Relaxed structures: P63/mmc Zr3Al3C5(0001) on Pnma MoGe2(100)

6 cells of Zr3Al3C5(0001) on 2 of MoGe2(100), with [11-20] along [010]; the film is strained by +3.2% and −1.5% in the plane and −0.4% along its normal. The learned potential PET-MAD placed the film on the substrate, for up to three pairs of terminations. DFT then relaxed up to 6 Å on each side of the interface, with the rest of the substrate held and the rest of the film rigid, and the same atoms of each slab alone.

The interface (18 Al, 30 C, 32 Ge, 16 Mo and 18 Zr atoms), relaxed in r2SCAN+rVV10:
114
Lattice="3.4513 0 0 0 17.1209 0 0 0 40.32" pbc="T T F"
Ge 0.867 7.589 7.449
Ge 0.867 16.15 7.449
Ge 0.858 3.915 7.73
Ge 0.858 12.476 7.73
Mo 2.585 5.75 8.491
Mo 2.585 14.31 8.491
Mo 0.863 1.462 8.576
Mo 0.863 10.022 8.576
Ge 2.591 8.208 9.199
Ge 2.591 16.768 9.199
Ge 2.588 3.132 9.626
Ge 2.588 11.693 9.626
Ge 0.862 5.39 10.409
Ge 0.862 13.951 10.409
Ge 0.864 0.339 10.904
Ge 0.864 8.9 10.904
Mo 2.589 7.077 11.629
Mo 2.589 15.637 11.629
Mo 0.862 2.801 11.655
Mo 0.862 11.362 11.655
Ge 2.588 4.621 12.347
Ge 2.588 13.182 12.347
Ge 2.588 1.124 12.791
Ge 2.588 9.684 12.791
Ge 0.863 7.437 13.593
Ge 0.863 15.997 13.593
Ge 0.846 3.939 14.061
Ge 0.879 12.499 14.061
Mo 0.838 1.456 14.792
Mo 2.572 5.746 14.796
Mo 0.887 10.016 14.792
Mo 2.605 14.306 14.796
Ge 2.606 8.189 15.505
Ge 2.57 16.75 15.504
Ge 2.541 3.17 15.914
Ge 2.634 11.731 15.913
Ge 0.837 5.448 16.832
Ge 0.887 14.009 16.831
Ge 0.824 0.282 17.227
Ge 0.901 8.842 17.228
Mo 0.77 2.846 17.881
Mo 0.954 11.407 17.88
Mo 2.604 7.078 18.016
Mo 2.572 15.639 18.015
Ge 2.493 4.561 18.741
Ge 2.683 13.121 18.742
Ge 2.522 1.191 18.848
Ge 2.654 9.753 18.847
Al 0.211 3.088 20.74
Al 1.504 11.647 20.74
Al 1.76 6.071 20.782
Al 3.405 14.631 20.782
Al 1.731 0.21 20.934
Al 3.434 8.772 20.936
C 1.847 4.093 21.564
C 3.319 12.653 21.564
C 0.052 1.214 21.675
C 0.022 6.918 21.657
C 1.662 9.775 21.676
C 1.692 15.478 21.657
Zr 1.793 2.206 23.105
Zr 0.017 5.053 23.073
Zr 3.373 10.767 23.105
Zr 1.697 13.613 23.073
Zr 1.718 7.904 23.155
Zr 3.447 16.464 23.155
C 1.74 0.287 24.416
C 0.026 3.141 24.396
C 1.738 5.981 24.398
C 3.425 8.847 24.416
C 1.688 11.701 24.396
C 3.427 14.541 24.398
Zr 0.008 1.239 25.775
Zr 1.734 4.086 25.756
Zr 3.451 6.933 25.775
Zr 1.706 9.799 25.775
Zr 3.431 12.647 25.756
Zr 1.714 15.494 25.775
C 1.719 2.192 27.166
C 3.445 5.046 27.166
C 1.719 7.899 27.166
C 3.445 10.753 27.166
C 1.719 13.606 27.166
C 3.445 16.46 27.166
Zr 1.721 0.273 28.411
Zr 3.447 3.127 28.411
Zr 1.721 5.98 28.411
Zr 3.447 8.834 28.411
Zr 1.721 11.687 28.411
Zr 3.447 14.541 28.411
C 3.446 1.241 29.838
C 1.721 4.095 29.838
C 3.446 6.949 29.838
C 1.721 9.802 29.838
C 3.446 12.655 29.838
C 1.721 15.509 29.838
Al 1.72 2.188 30.709
Al 3.446 5.041 30.709
Al 1.72 7.895 30.709
Al 3.446 10.748 30.709
Al 1.72 13.602 30.709
Al 3.446 16.455 30.709
C 1.717 2.175 32.676
C 3.442 5.029 32.676
C 1.717 7.882 32.676
C 3.442 10.736 32.676
C 1.717 13.589 32.676
C 3.442 16.443 32.676
Al 3.442 1.262 32.866
Al 1.716 4.115 32.866
Al 3.442 6.969 32.866
Al 1.716 9.822 32.866
Al 3.442 12.676 32.866
Al 1.716 15.529 32.866

The strained slab of P63/mmc Zr3Al3C5(0001) alone (18 Al, 30 C and 18 Zr atoms), relaxed in r2SCAN+rVV10:
66
Lattice="3.4513 0 0 0 17.1209 0 0 0 25.6" pbc="T T F"
Al 1.718 0.236 6.838
Al 3.444 3.09 6.838
Al 1.718 5.943 6.838
Al 3.444 8.797 6.838
Al 1.718 11.65 6.838
Al 3.444 14.504 6.838
C 3.444 1.168 7.328
C 1.718 4.021 7.328
C 3.444 6.875 7.328
C 1.718 9.729 7.328
C 3.444 12.582 7.328
C 1.718 15.436 7.328
Zr 1.718 2.165 9.066
Zr 3.443 5.019 9.066
Zr 1.718 7.872 9.066
Zr 3.443 10.726 9.066
Zr 1.718 13.579 9.066
Zr 3.443 16.433 9.066
C 1.718 0.245 10.263
C 3.444 3.099 10.263
C 1.718 5.952 10.263
C 3.444 8.806 10.263
C 1.718 11.659 10.263
C 3.444 14.513 10.263
Zr 3.443 1.194 11.66
Zr 1.718 4.048 11.66
Zr 3.443 6.901 11.66
Zr 1.718 9.755 11.66
Zr 3.444 12.608 11.66
Zr 1.718 15.462 11.66
C 1.718 2.147 13.046
C 3.443 5.001 13.046
C 1.718 7.854 13.046
C 3.443 10.708 13.046
C 1.718 13.561 13.046
C 3.443 16.415 13.046
Zr 1.719 0.229 14.291
Zr 3.445 3.082 14.291
Zr 1.719 5.935 14.291
Zr 3.445 8.789 14.291
Zr 1.719 11.642 14.291
Zr 3.445 14.496 14.291
C 3.444 1.197 15.717
C 1.719 4.05 15.717
C 3.444 6.904 15.717
C 1.719 9.757 15.717
C 3.444 12.611 15.717
C 1.719 15.464 15.717
Al 1.718 2.143 16.588
Al 3.444 4.997 16.588
Al 1.718 7.85 16.588
Al 3.444 10.704 16.588
Al 1.718 13.557 16.588
Al 3.444 16.411 16.588
C 1.715 2.131 18.555
C 3.441 4.984 18.555
C 1.715 7.838 18.555
C 3.441 10.691 18.555
C 1.715 13.545 18.555
C 3.441 16.398 18.555
Al 3.44 1.217 18.745
Al 1.715 4.07 18.745
Al 3.44 6.924 18.745
Al 1.715 9.777 18.745
Al 3.44 12.631 18.745
Al 1.715 15.484 18.745

The interface (18 Al, 30 C, 32 Ge, 16 Mo and 18 Zr atoms), relaxed in r2SCAN+rVV10:
114
Lattice="3.4513 0 0 0 17.1209 0 0 0 38.4" pbc="T T F"
Ge 0.867 7.589 6.694
Ge 0.867 16.15 6.694
Ge 0.858 3.915 6.975
Ge 0.858 12.476 6.975
Mo 2.585 5.75 7.736
Mo 2.585 14.31 7.736
Mo 0.863 1.462 7.821
Mo 0.863 10.022 7.821
Ge 2.591 8.208 8.444
Ge 2.591 16.768 8.444
Ge 2.588 3.132 8.871
Ge 2.588 11.693 8.871
Ge 0.862 5.39 9.654
Ge 0.862 13.951 9.654
Ge 0.864 0.339 10.149
Ge 0.864 8.9 10.149
Mo 0.862 2.801 10.899
Mo 2.589 7.077 10.874
Mo 0.862 11.362 10.899
Mo 2.589 15.637 10.874
Ge 2.588 4.621 11.592
Ge 2.588 13.182 11.592
Ge 2.588 1.124 12.036
Ge 2.588 9.684 12.036
Ge 0.863 7.437 12.838
Ge 0.863 15.997 12.838
Ge 0.859 3.94 13.297
Ge 0.866 12.5 13.297
Mo 0.864 1.443 14.022
Mo 2.582 5.758 14.029
Mo 0.861 10.003 14.022
Mo 2.594 14.319 14.029
Ge 2.574 8.194 14.792
Ge 2.602 16.754 14.792
Ge 2.584 3.17 15.102
Ge 2.591 11.731 15.101
Ge 0.821 5.47 16.073
Ge 0.903 14.03 16.073
Ge 0.902 0.277 16.533
Ge 0.822 8.838 16.533
Mo 0.863 2.844 17
Mo 0.861 11.405 17
Mo 2.481 7.072 17.316
Mo 2.694 15.632 17.317
Ge 2.672 4.52 17.956
Ge 2.502 13.081 17.956
Ge 2.481 1.273 18.15
Ge 2.694 9.834 18.15
Al 0.091 6.247 19.741
Al 1.631 14.807 19.74
Al 1.565 3.296 19.949
Al 0.158 11.857 19.947
C 3.308 4.274 20.013
C 1.812 7.09 19.992
C 1.866 12.834 20.013
C 3.361 15.65 19.992
C 1.84 1.363 20.102
C 3.333 9.923 20.102
Al 0.12 0.399 20.326
Al 1.602 8.96 20.326
Al 3.385 4.276 22.016
Al 1.766 6.971 21.996
Al 1.788 12.837 22.015
Al 3.406 15.531 21.995
Al 1.814 1.427 22.093
Al 3.358 9.988 22.093
C 0.072 0.417 22.665
C 1.649 8.977 22.665
C 1.69 3.317 22.764
C 0.017 6.131 22.824
C 0.032 11.877 22.764
C 1.704 14.691 22.824
Zr 0.022 2.323 24.323
Zr 1.716 5.159 24.315
Zr 0.004 7.994 24.293
Zr 1.699 10.883 24.323
Zr 0.005 13.719 24.315
Zr 1.717 16.554 24.293
C 1.723 1.371 25.55
C 3.449 4.224 25.55
C 1.723 7.077 25.55
C 3.449 9.931 25.55
C 1.723 12.784 25.55
C 3.449 15.638 25.55
Zr 3.45 0.427 26.931
Zr 1.724 3.28 26.931
Zr 3.45 6.134 26.931
Zr 1.724 8.987 26.931
Zr 3.45 11.841 26.931
Zr 1.724 14.694 26.931
C 3.449 2.333 28.326
C 1.724 5.187 28.326
C 3.449 8.04 28.326
C 1.724 10.894 28.326
C 3.449 13.747 28.326
C 1.724 16.601 28.326
Zr 1.723 1.4 29.523
Zr 3.449 4.253 29.523
Zr 1.723 7.107 29.523
Zr 3.449 9.96 29.523
Zr 1.723 12.814 29.523
Zr 3.449 15.667 29.523
C 0.003 0.399 31.309
C 1.728 3.252 31.309
C 0.003 6.105 31.309
C 1.728 8.959 31.309
C 0.003 11.812 31.309
C 1.728 14.666 31.309
Al 0.001 2.327 31.73
Al 1.727 5.18 31.73
Al 0.001 8.034 31.73
Al 1.727 10.887 31.73
Al 0.001 13.741 31.73
Al 1.727 16.594 31.73

The strained slab of P63/mmc Zr3Al3C5(0001) alone (18 Al, 30 C and 18 Zr atoms), relaxed in r2SCAN+rVV10:
66
Lattice="3.4513 0 0 0 17.1209 0 0 0 25.6" pbc="T T F"
Al 3.445 0.458 6.837
Al 1.719 3.312 6.837
Al 3.445 6.165 6.837
Al 1.719 9.019 6.837
Al 3.445 11.872 6.838
Al 1.72 14.726 6.837
C 1.719 1.362 7.021
C 3.445 4.216 7.021
C 1.719 7.069 7.021
C 3.445 9.923 7.021
C 1.72 12.777 7.021
C 3.445 15.63 7.021
Al 1.72 1.382 8.993
Al 3.446 4.236 8.993
Al 1.72 7.089 8.993
Al 3.446 9.943 8.993
Al 1.72 12.796 8.993
Al 3.446 15.65 8.993
C 3.446 0.428 9.862
C 1.72 3.282 9.862
C 3.446 6.135 9.862
C 1.72 8.989 9.862
C 3.446 11.842 9.862
C 1.72 14.696 9.862
Zr 3.446 2.314 11.288
Zr 1.72 5.168 11.288
Zr 3.446 8.021 11.288
Zr 1.72 10.875 11.288
Zr 3.446 13.728 11.288
Zr 1.72 16.582 11.288
C 1.72 1.377 12.589
C 3.446 4.23 12.589
C 1.72 7.084 12.589
C 3.446 9.937 12.589
C 1.72 12.791 12.589
C 3.446 15.644 12.589
Zr 3.447 0.433 13.97
Zr 1.721 3.286 13.97
Zr 3.447 6.14 13.97
Zr 1.721 8.993 13.97
Zr 3.447 11.847 13.97
Zr 1.721 14.7 13.97
C 3.446 2.339 15.365
C 1.721 5.193 15.365
C 3.446 8.046 15.365
C 1.721 10.9 15.365
C 3.446 13.753 15.365
C 1.721 16.607 15.365
Zr 1.72 1.406 16.562
Zr 3.446 4.259 16.562
Zr 1.72 7.113 16.562
Zr 3.446 9.966 16.562
Zr 1.72 12.82 16.562
Zr 3.446 15.673 16.562
C 3.451 0.405 18.348
C 1.725 3.258 18.348
C 3.451 6.112 18.348
C 1.725 8.965 18.348
C 3.451 11.819 18.348
C 1.725 14.672 18.348
Al 3.45 2.333 18.769
Al 1.724 5.187 18.769
Al 3.45 8.04 18.769
Al 1.724 10.894 18.769
Al 3.45 13.747 18.769
Al 1.724 16.601 18.769
